Relaxed point defects in AcWO4Cl (C2/m)

Each is one defect in a periodic cell, named by the atoms that it adds and removes. Nearby atoms may have rearranged, and its site needn't be the most stable one. Unless it was free, the lattice is the bulk crystal's, which may come from another functional.

F in place of one O atom (Ac8Cl8FO31W8, charge +1), loosely relaxed in r2SCAN:
56
Lattice="2.0983 -7.8088 -6.9606 2.0983 7.8088 -6.9606 10.8728 0 0.1343" pbc="T T T"
Ac 6.51 -0.114 -12.967
O 8.913 -0.043 -12.408
Cl 3.856 1.43 -12.344
W 10.633 0.023 -11.985
O 6.372 -0.129 -10.501
O 5.184 3.749 -10.525
O 12.113 -3.903 -10.321
O 10.833 0.085 -10.237
Cl 2.789 -0.383 -8.651
W 6.602 -0.068 -8.742
W 12.015 3.919 -8.654
Cl 8.212 -4.038 -8.6
W 12.05 -3.927 -8.556
Cl 8.211 3.814 -8.554
O 8.325 -0.026 -8.357
O 2.875 3.91 -8.414
O 5.782 -6.5 -7.975
O 11.076 -5.296 -7.953
O 5.739 1.331 -8.022
O 5.782 6.335 -7.953
O 2.783 -4.116 -7.889
Ac 5.403 -3.943 -7.875
O 11.142 -2.526 -7.902
O 5.803 -1.463 -7.937
O 11.211 2.502 -7.897
Ac 5.346 3.822 -7.896
O 11.169 5.309 -7.87
Ac 10.8 0.009 -7.725
Ac 9.605 -3.843 -5.961
Ac 4.238 -0.12 -6.038
O 3.889 2.447 -5.973
F 4.289 -5.305 -5.925
O 3.813 -2.675 -5.869
Ac 9.699 3.918 -5.942
O 3.82 5.266 -5.859
O 9.313 -6.383 -5.825
O 9.282 -1.333 -5.837
O 9.244 1.447 -5.823
O 9.473 6.471 -5.749
O 6.709 0.047 -5.48
O 12.182 3.859 -5.482
W 2.809 -4.038 -5.284
Cl 6.807 -3.639 -5.264
O 12.041 -3.463 -5.347
Cl 6.827 4.083 -5.283
Cl 12.278 0.2 -5.161
W 3.018 3.81 -5.175
W 8.425 0.044 -5.062
O 4.284 -0.106 -3.538
O 9.687 -3.897 -3.444
O 3.149 3.77 -3.408
O 8.633 0.045 -3.3
W 4.51 -0.086 -1.788
Cl 0.656 -0.215 -1.489
O 6.234 -0.09 -1.382
Ac 8.653 0.012 -0.846

F in place of one O atom (Ac8Cl8FO31W8, charge -1), relaxed in r2SCAN:
56
Lattice="2.0983 -7.8088 -6.9606 2.0983 7.8088 -6.9606 10.8728 0 0.1343" pbc="T T T"
Ac 6.392 -0.045 -13.024
O 8.876 0.051 -12.437
Cl 14.397 -0.147 -12.148
W 10.595 0.023 -12.038
O 6.401 -0.04 -10.506
O 5.308 -3.926 -10.331
O 10.794 0.048 -10.279
W 12.042 -3.88 -8.684
W 6.583 -0.013 -8.747
Cl 2.75 -0.12 -8.633
W 12.019 3.884 -8.644
O 2.897 -3.846 -8.509
Cl 8.254 -3.772 -8.53
Cl 8.191 3.92 -8.54
O 8.306 0.005 -8.327
O 2.844 3.79 -8.306
O 5.763 -1.408 -7.981
O 5.736 1.391 -8.009
O 11.253 -5.312 -7.93
O 11.211 -2.492 -7.885
O 11.123 2.494 -7.94
O 11.202 5.291 -7.872
Ac 5.342 -3.965 -7.776
Ac 10.764 -0.006 -7.768
Ac 5.34 3.898 -7.763
O 5.808 6.404 -7.836
F 4.045 -5.568 -6.481
Ac 9.733 -3.908 -5.969
O 4.052 -2.596 -5.969
Ac 4.206 -0.079 -6.045
Ac 9.695 3.901 -5.965
O 9.371 -6.43 -5.879
O 9.207 1.415 -5.87
O 3.877 2.458 -5.85
O 3.855 5.239 -5.894
O 9.29 -1.387 -5.826
O 9.288 6.398 -5.811
O 6.7 -0.029 -5.48
O 12.139 -3.932 -5.431
O 12.156 3.876 -5.404
Cl 6.902 -4.145 -5.212
Cl 12.21 0.469 -5.232
Cl 6.848 3.916 -5.192
W 8.423 0.006 -5.082
W 3.006 3.853 -5.12
W 2.771 -3.286 -4.881
O 4.366 -0.275 -3.562
O 9.686 3.94 -3.474
O 9.769 -3.879 -3.443
O 8.651 0.038 -3.33
O 3.012 -3.308 -3.131
W 4.597 -0.135 -1.81
Cl 0.725 -0.197 -1.708
O 6.325 -0.142 -1.405
O 3.876 1.375 -1.228
Ac 8.761 -0.003 -0.806
